Relaxed structures: Immm RbO(001) on Pnma CaZrO3(010)

4 cells of RbO(001) on 3 of CaZrO3(010), with [010] along [100]; the film is strained by +0.9% and −3.1% in the plane and +1.3% along its normal. The learned potential PET-MAD placed the film on the substrate, for up to three pairs of terminations. DFT then relaxed up to 6 Å on each side of the interface, with the rest of the substrate held and the rest of the film rigid, and the same atoms of each slab alone.

The interface (30 Ca, 138 O, 48 Rb and 30 Zr atoms), relaxed in r2SCAN+rVV10:
246
Lattice="0 5.7655 0 -16.7159 0 0 0 0 56" pbc="T T F"
O -13.395 2.58 7.064
O -7.823 2.58 7.064
O -2.251 2.58 7.064
O -11.679 5.459 7.064
O -6.107 5.459 7.064
O -0.535 5.459 7.064
Ca -13.787 0.346 7.243
Ca -8.215 0.346 7.243
Ca -2.643 0.346 7.243
Ca -11.284 3.229 7.244
Ca -5.712 3.229 7.244
Ca -0.14 3.229 7.244
O -15.671 1.763 8.584
O -10.099 1.763 8.584
O -4.527 1.763 8.584
O -14.975 4.645 8.582
O -9.403 4.645 8.582
O -3.831 4.645 8.582
Zr -16.695 0.01 8.999
Zr -11.123 0.01 8.999
Zr -5.551 0.01 8.999
Zr -13.949 2.892 8.999
Zr -8.377 2.892 8.999
Zr -2.805 2.892 8.999
O -12.893 1.065 9.423
O -7.321 1.065 9.423
O -1.749 1.065 9.423
O -12.177 3.946 9.42
O -6.605 3.946 9.42
O -1.034 3.946 9.42
O -16.119 0.247 11.042
O -10.547 0.247 11.042
O -4.976 0.247 11.042
Ca -11.202 2.579 11.047
Ca -5.63 2.579 11.047
Ca -0.058 2.579 11.047
O -14.526 3.131 11.041
O -8.954 3.131 11.041
O -3.382 3.131 11.041
Ca -13.873 5.461 11.048
Ca -8.301 5.461 11.048
Ca -2.729 5.461 11.048
O -12.834 1.151 12.572
O -7.261 1.151 12.572
O -1.69 1.151 12.572
O -12.24 4.034 12.572
O -6.668 4.034 12.572
O -1.096 4.034 12.572
Zr -11.144 0 13.026
Zr -5.572 0 13.026
Zr 0 0 13.026
Zr -13.93 2.883 13.026
Zr -8.358 2.883 13.026
Zr -2.786 2.883 13.026
O -15.619 1.732 13.48
O -10.047 1.732 13.48
O -4.476 1.732 13.48
O -15.026 4.615 13.48
O -9.454 4.615 13.48
O -3.882 4.615 13.48
Ca -14.005 0.302 15.025
Ca -8.433 0.302 15.025
Ca -2.861 0.302 15.025
O -13.332 2.644 15.025
O -7.761 2.644 15.025
O -2.189 2.644 15.025
Ca -16.641 3.185 15.025
Ca -11.069 3.185 15.025
Ca -5.497 3.185 15.025
O -11.741 5.527 15.025
O -6.169 5.527 15.025
O -0.597 5.527 15.025
O -15.619 1.732 16.571
O -10.047 1.732 16.571
O -4.476 1.732 16.571
O -15.026 4.615 16.571
O -9.454 4.615 16.571
O -3.882 4.615 16.571
Zr -11.144 0 17.025
Zr -5.572 0 17.025
Zr 0 0 17.025
Zr -13.93 2.883 17.025
Zr -8.358 2.883 17.025
Zr -2.786 2.883 17.025
O -12.834 1.151 17.479
O -7.261 1.151 17.479
O -1.69 1.151 17.479
O -12.24 4.034 17.479
O -6.668 4.034 17.479
O -1.096 4.034 17.479
O -16.119 0.239 19.025
O -10.546 0.239 19.025
O -4.975 0.239 19.025
Ca -11.219 2.581 19.025
Ca -5.647 2.581 19.025
Ca -0.075 2.581 19.025
O -14.527 3.122 19.025
O -8.955 3.122 19.025
O -3.383 3.122 19.025
Ca -13.855 5.464 19.025
Ca -8.283 5.464 19.025
Ca -2.711 5.464 19.025
O -12.801 1.177 20.541
O -7.228 1.178 20.535
O -1.658 1.18 20.535
O -12.27 4.067 20.533
O -6.699 4.064 20.535
O -1.125 4.061 20.545
Zr -13.93 2.871 20.995
Zr -8.357 2.866 20.998
Zr -2.787 2.866 21
Zr -11.141 5.75 21.008
Zr -5.572 5.75 21.006
Zr -16.713 5.754 21.005
O -15.59 1.707 21.51
O -10.011 1.698 21.523
O -4.444 1.697 21.519
O -15.05 4.589 21.505
O -9.48 4.58 21.517
O -3.912 4.581 21.518
O -13.271 2.667 23.006
O -7.696 2.663 23.016
O -2.157 2.663 23.027
O -6.208 5.549 23.039
O -11.76 5.554 23.042
O -0.636 5.562 23.029
Ca -14.072 0.265 23.112
Ca -8.522 0.259 23.131
Ca -2.944 0.26 23.136
Ca -16.57 3.149 23.124
Ca -10.971 3.143 23.15
Ca -5.392 3.144 23.134
O -15.124 4.477 24.541
O -15.494 1.594 24.562
O -9.914 1.583 24.6
O -4.351 1.584 24.608
O -9.549 4.464 24.589
O -3.984 4.468 24.581
Zr -5.698 0.017 24.949
Zr -0.108 0.024 24.937
Zr -13.807 2.914 24.891
Zr -8.206 2.906 24.91
Zr -2.652 2.909 24.932
Zr -11.268 0.021 24.962
O -12.825 1.169 25.41
O -7.244 1.163 25.434
O -1.652 1.176 25.429
O -12.233 4.028 25.411
O -6.634 4.017 25.433
O -1.062 4.024 25.39
Rb -5.077 2.743 28.089
Rb -0.702 2.662 28.127
Rb -13.141 2.686 28.25
Rb -9.098 2.733 28.249
O -2.883 1.986 29.639
O -2.871 3.475 29.578
O -15.327 1.967 29.727
O -15.326 3.457 29.702
O -11.119 1.964 29.803
O -7.024 1.987 29.762
O -11.127 3.46 29.818
O -7.029 3.485 29.766
Rb -2.826 5.61 31.337
Rb -4.892 2.734 31.434
Rb -0.766 2.73 31.41
Rb -15.339 5.598 31.392
Rb -6.99 5.617 31.418
Rb -13.271 2.719 31.512
Rb -9.052 2.723 31.549
Rb -11.152 5.601 31.45
O -13.261 0.585 33.225
O -9.068 0.587 33.246
O -4.882 0.594 33.2
O -0.729 0.591 33.178
O -13.261 4.859 33.228
O -9.066 4.863 33.245
O -4.882 4.867 33.197
O -0.73 4.863 33.18
Rb -15.342 5.608 34.914
Rb -11.163 5.608 34.914
Rb -6.984 5.608 34.914
Rb -2.805 5.608 34.914
Rb -13.252 2.725 35.039
Rb -9.073 2.725 35.039
Rb -4.894 2.725 35.039
Rb -0.715 2.725 35.039
O -15.342 1.969 36.755
O -11.163 1.969 36.755
O -6.984 1.969 36.755
O -2.805 1.969 36.755
O -15.342 3.482 36.755
O -11.163 3.482 36.755
O -6.984 3.482 36.755
O -2.805 3.482 36.755
Rb -13.252 2.725 38.471
Rb -9.073 2.725 38.471
Rb -4.894 2.725 38.471
Rb -0.715 2.725 38.471
Rb -15.342 5.608 38.596
Rb -11.163 5.608 38.596
Rb -6.984 5.608 38.596
Rb -2.805 5.608 38.596
O -13.252 0.599 40.312
O -9.073 0.599 40.312
O -4.894 0.599 40.312
O -0.715 0.599 40.312
O -13.252 4.852 40.312
O -9.073 4.852 40.312
O -4.894 4.852 40.312
O -0.715 4.852 40.312
Rb -15.342 5.608 42.028
Rb -11.163 5.608 42.028
Rb -6.984 5.608 42.028
Rb -2.805 5.608 42.028
Rb -13.252 2.725 42.153
Rb -9.073 2.725 42.153
Rb -4.894 2.725 42.153
Rb -0.715 2.725 42.153
O -15.346 1.971 43.85
O -11.167 1.971 43.85
O -6.988 1.971 43.85
O -2.809 1.971 43.85
O -15.342 3.474 43.853
O -11.164 3.474 43.853
O -6.985 3.474 43.853
O -2.806 3.474 43.853
Rb -13.254 2.724 45.631
Rb -9.075 2.724 45.631
Rb -4.896 2.724 45.631
Rb -0.717 2.724 45.631
Rb -15.346 5.609 45.621
Rb -11.167 5.609 45.621
Rb -6.988 5.609 45.621
Rb -2.809 5.609 45.621
O -13.26 0.597 47.345
O -9.081 0.597 47.345
O -4.902 0.597 47.345
O -0.723 0.597 47.345
O -13.261 4.852 47.342
O -9.082 4.852 47.342
O -4.903 4.852 47.342
O -0.724 4.852 47.342
Rb -15.351 5.604 48.91
Rb -11.172 5.604 48.91
Rb -6.993 5.604 48.91
Rb -2.814 5.604 48.91

The strained slab of Immm RbO(001) alone (48 O and 48 Rb atoms), relaxed in r2SCAN+rVV10:
96
Lattice="0 5.7655 0 -16.7159 0 0 0 0 34.56" pbc="T T F"
Rb -13.254 2.715 6.941
Rb -9.075 2.717 6.941
Rb -4.896 2.711 6.941
Rb -0.717 2.712 6.941
O -15.343 1.969 8.46
O -11.164 1.97 8.459
O -6.986 1.969 8.459
O -2.806 1.968 8.46
O -15.343 3.47 8.455
O -11.165 3.471 8.455
O -6.985 3.47 8.455
O -2.807 3.469 8.454
Rb -13.252 2.723 10.224
Rb -9.073 2.723 10.224
Rb -4.894 2.723 10.224
Rb -0.715 2.722 10.224
Rb -15.333 5.603 10.157
Rb -11.154 5.603 10.157
Rb -6.976 5.603 10.157
Rb -2.796 5.602 10.157
O -13.241 0.587 11.955
O -9.062 0.587 11.955
O -4.883 0.587 11.955
O -0.705 0.587 11.955
O -13.241 4.858 11.958
O -9.062 4.858 11.958
O -4.883 4.858 11.958
O -0.704 4.858 11.958
Rb -15.329 5.607 13.66
Rb -11.15 5.607 13.66
Rb -6.971 5.607 13.66
Rb -2.792 5.607 13.66
Rb -13.239 2.724 13.785
Rb -9.06 2.724 13.785
Rb -4.881 2.724 13.785
Rb -0.703 2.724 13.785
O -15.329 1.968 15.501
O -11.15 1.968 15.501
O -6.971 1.968 15.501
O -2.792 1.968 15.501
O -15.329 3.48 15.501
O -11.15 3.48 15.501
O -6.971 3.48 15.501
O -2.792 3.48 15.501
Rb -13.239 2.724 17.217
Rb -9.06 2.724 17.217
Rb -4.881 2.724 17.217
Rb -0.702 2.724 17.217
Rb -15.329 5.607 17.342
Rb -11.15 5.607 17.342
Rb -6.971 5.607 17.342
Rb -2.792 5.607 17.342
O -13.239 0.598 19.058
O -9.06 0.598 19.058
O -4.881 0.598 19.058
O -0.703 0.598 19.058
O -13.239 4.851 19.058
O -9.06 4.851 19.058
O -4.881 4.851 19.058
O -0.703 4.851 19.058
Rb -15.329 5.607 20.774
Rb -11.15 5.607 20.774
Rb -6.971 5.607 20.774
Rb -2.792 5.607 20.774
Rb -13.239 2.724 20.899
Rb -9.06 2.724 20.899
Rb -4.881 2.724 20.899
Rb -0.703 2.724 20.899
O -15.333 1.97 22.595
O -11.154 1.97 22.595
O -6.975 1.97 22.595
O -2.796 1.97 22.595
O -15.33 3.473 22.598
O -11.151 3.473 22.598
O -6.972 3.473 22.598
O -2.793 3.473 22.598
Rb -13.241 2.722 24.377
Rb -9.062 2.722 24.377
Rb -4.883 2.722 24.377
Rb -0.704 2.722 24.377
Rb -15.333 5.608 24.366
Rb -11.154 5.608 24.366
Rb -6.975 5.608 24.366
Rb -2.796 5.608 24.366
O -13.247 0.596 26.09
O -9.068 0.596 26.09
O -4.889 0.596 26.09
O -0.71 0.596 26.09
O -13.248 4.851 26.088
O -9.069 4.851 26.088
O -4.89 4.851 26.088
O -0.711 4.851 26.088
Rb -15.338 5.602 27.656
Rb -11.159 5.602 27.656
Rb -6.98 5.602 27.656
Rb -2.801 5.602 27.656

The interface (30 Ca, 138 O, 48 Rb and 30 Zr atoms), relaxed in r2SCAN+rVV10:
246
Lattice="0 5.7655 0 -16.7159 0 0 0 0 56" pbc="T T F"
O -12.869 1.101 7.2
O -7.297 1.101 7.2
O -1.725 1.101 7.2
O -12.204 3.982 7.198
O -6.632 3.982 7.198
O -1.06 3.982 7.198
Zr -11.269 0.007 7.623
Zr -5.697 0.007 7.623
Zr -0.125 0.007 7.623
Zr -13.806 2.891 7.623
Zr -8.234 2.891 7.623
Zr -2.662 2.891 7.623
O -15.526 1.575 7.979
O -9.954 1.575 7.979
O -4.382 1.575 7.979
O -15.12 4.459 7.979
O -9.548 4.459 7.979
O -3.976 4.459 7.979
Ca -14.069 0.253 9.418
Ca -8.497 0.253 9.418
Ca -2.925 0.253 9.418
Ca -16.578 3.135 9.419
Ca -11.006 3.135 9.419
Ca -5.434 3.135 9.419
O -13.306 2.646 9.535
O -7.735 2.646 9.535
O -2.163 2.646 9.535
O -11.767 5.529 9.535
O -6.195 5.529 9.535
O -0.623 5.529 9.535
O -15.612 1.714 11.059
O -10.04 1.714 11.059
O -4.468 1.714 11.059
O -15.034 4.597 11.059
O -9.462 4.597 11.059
O -3.89 4.597 11.059
Zr -13.934 2.864 11.542
Zr -8.362 2.864 11.542
Zr -2.79 2.864 11.542
Zr -16.712 5.747 11.544
Zr -11.14 5.747 11.544
Zr -5.568 5.747 11.544
O -12.834 1.151 11.987
O -7.261 1.151 11.987
O -1.69 1.151 11.987
O -12.24 4.034 11.987
O -6.668 4.034 11.987
O -1.096 4.034 11.987
O -16.119 0.239 13.532
O -10.546 0.239 13.532
O -4.975 0.239 13.532
Ca -11.219 2.581 13.532
Ca -5.647 2.581 13.532
Ca -0.075 2.581 13.532
O -14.527 3.122 13.532
O -8.955 3.122 13.532
O -3.383 3.122 13.532
Ca -13.855 5.464 13.532
Ca -8.283 5.464 13.532
Ca -2.711 5.464 13.532
O -12.834 1.151 15.078
O -7.261 1.151 15.078
O -1.69 1.151 15.078
O -12.24 4.034 15.078
O -6.668 4.034 15.078
O -1.096 4.034 15.078
Zr -11.144 0 15.532
Zr -5.572 0 15.532
Zr 0 0 15.532
Zr -13.93 2.883 15.532
Zr -8.358 2.883 15.532
Zr -2.786 2.883 15.532
O -15.619 1.732 15.986
O -10.047 1.732 15.986
O -4.476 1.732 15.986
O -15.026 4.615 15.986
O -9.454 4.615 15.986
O -3.882 4.615 15.986
Ca -14.005 0.302 17.531
Ca -8.433 0.302 17.531
Ca -2.861 0.302 17.531
O -13.332 2.644 17.531
O -7.761 2.644 17.531
O -2.189 2.644 17.531
Ca -16.641 3.185 17.531
Ca -11.069 3.185 17.531
Ca -5.497 3.185 17.531
O -11.741 5.527 17.531
O -6.169 5.527 17.531
O -0.597 5.527 17.531
O -15.619 1.732 19.077
O -10.047 1.732 19.077
O -4.476 1.732 19.077
O -15.026 4.615 19.077
O -9.454 4.615 19.077
O -3.882 4.615 19.077
Zr -11.144 0 19.531
Zr -5.572 0 19.531
Zr 0 0 19.531
Zr -13.93 2.883 19.531
Zr -8.358 2.883 19.531
Zr -2.786 2.883 19.531
O -12.834 1.151 19.985
O -7.261 1.151 19.985
O -1.69 1.151 19.985
O -12.24 4.034 19.985
O -6.668 4.034 19.985
O -1.096 4.034 19.985
O -16.118 0.236 21.525
O -10.554 0.239 21.53
O -4.969 0.241 21.511
Ca -11.208 2.577 21.507
Ca -5.63 2.571 21.489
Ca -0.061 2.564 21.493
O -14.528 3.129 21.528
O -8.96 3.127 21.525
O -3.386 3.13 21.515
Ca -13.867 5.473 21.513
Ca -8.299 5.462 21.501
Ca -2.723 5.464 21.495
O -7.314 1.07 23.117
O -1.744 1.072 23.113
O -12.184 3.945 23.136
O -6.599 3.945 23.096
O -1.024 3.938 23.099
O -12.88 1.079 23.154
Zr -5.563 0.003 23.538
Zr -2.781 2.903 23.536
Zr -11.116 0.003 23.569
Zr -13.969 2.905 23.559
Zr -8.358 2.904 23.563
Zr -0.005 5.764 23.571
O -15.664 1.744 23.997
O -10.066 1.743 24.011
O -4.489 1.732 23.961
O -14.991 4.643 24.025
O -9.399 4.643 24.005
O -3.842 4.628 23.979
Ca -13.792 0.384 25.32
Ca -8.215 0.386 25.338
Ca -2.717 0.393 25.315
Ca -11.304 3.195 25.282
Ca -5.634 3.209 25.258
Ca -0.126 3.207 25.337
O -13.417 2.604 25.501
O -7.748 2.597 25.47
O -2.245 2.596 25.477
O -11.695 5.442 25.495
O -6.118 5.446 25.463
O -0.625 5.424 25.468
Rb -14.543 4.071 28.095
Rb -2.114 4.127 28.099
Rb -6.402 4.369 28.202
Rb -10.543 4.668 28.212
O -16.698 3.408 29.507
O -4.255 3.55 29.614
O -16.697 4.905 29.579
O -4.189 5.046 29.583
O -12.517 3.597 29.674
O -8.484 3.724 29.716
O -12.65 5.09 29.695
O -8.422 5.218 29.68
Rb -0.027 1.334 31.278
Rb -4.219 1.421 31.3
Rb -12.583 1.456 31.353
Rb -8.41 1.545 31.353
Rb -14.691 4.282 31.401
Rb -2.107 4.274 31.356
Rb -6.296 4.364 31.422
Rb -10.519 4.367 31.467
O -14.672 0.666 33.132
O -10.487 0.729 33.128
O -6.308 0.72 33.113
O -2.129 0.66 33.107
O -14.688 2.161 33.103
O -6.293 2.214 33.131
O -2.117 2.156 33.072
O -10.498 2.221 33.163
Rb -12.578 1.443 34.828
Rb -8.399 1.443 34.828
Rb -4.22 1.443 34.828
Rb -0.041 1.443 34.828
Rb -14.668 4.325 34.953
Rb -10.489 4.325 34.953
Rb -6.309 4.325 34.953
Rb -2.131 4.325 34.953
O -12.578 3.569 36.669
O -8.399 3.569 36.669
O -4.22 3.569 36.669
O -0.041 3.569 36.669
O -12.578 5.082 36.669
O -8.399 5.082 36.669
O -4.22 5.082 36.669
O -0.041 5.082 36.669
Rb -14.667 4.325 38.385
Rb -10.488 4.325 38.385
Rb -6.309 4.325 38.385
Rb -2.131 4.325 38.385
Rb -12.578 1.443 38.51
Rb -8.399 1.443 38.51
Rb -4.22 1.443 38.51
Rb -0.041 1.443 38.51
O -14.668 0.687 40.226
O -10.489 0.687 40.226
O -6.309 0.687 40.226
O -2.131 0.687 40.226
O -14.667 2.199 40.226
O -10.489 2.199 40.226
O -6.309 2.199 40.226
O -2.131 2.199 40.226
Rb -12.578 1.443 41.942
Rb -8.399 1.443 41.942
Rb -4.22 1.443 41.942
Rb -0.041 1.443 41.942
Rb -14.668 4.325 42.067
Rb -10.489 4.325 42.067
Rb -6.309 4.325 42.067
Rb -2.131 4.325 42.067
O -12.582 3.571 43.764
O -8.403 3.571 43.764
O -4.224 3.571 43.764
O -0.045 3.571 43.764
O -12.579 5.074 43.767
O -8.4 5.074 43.767
O -4.221 5.074 43.767
O -0.042 5.074 43.767
Rb -12.582 1.443 45.535
Rb -8.403 1.443 45.535
Rb -4.224 1.443 45.535
Rb -0.045 1.443 45.535
Rb -14.669 4.324 45.545
Rb -10.49 4.324 45.545
Rb -6.311 4.324 45.545
Rb -2.132 4.324 45.545
O -14.676 0.687 47.256
O -10.497 0.687 47.256
O -6.318 0.687 47.256
O -2.139 0.687 47.256
O -14.675 2.197 47.258
O -10.496 2.197 47.258
O -6.317 2.197 47.258
O -2.138 2.197 47.258
Rb -12.587 1.438 48.824
Rb -8.408 1.438 48.824
Rb -4.229 1.438 48.824
Rb -0.051 1.438 48.824
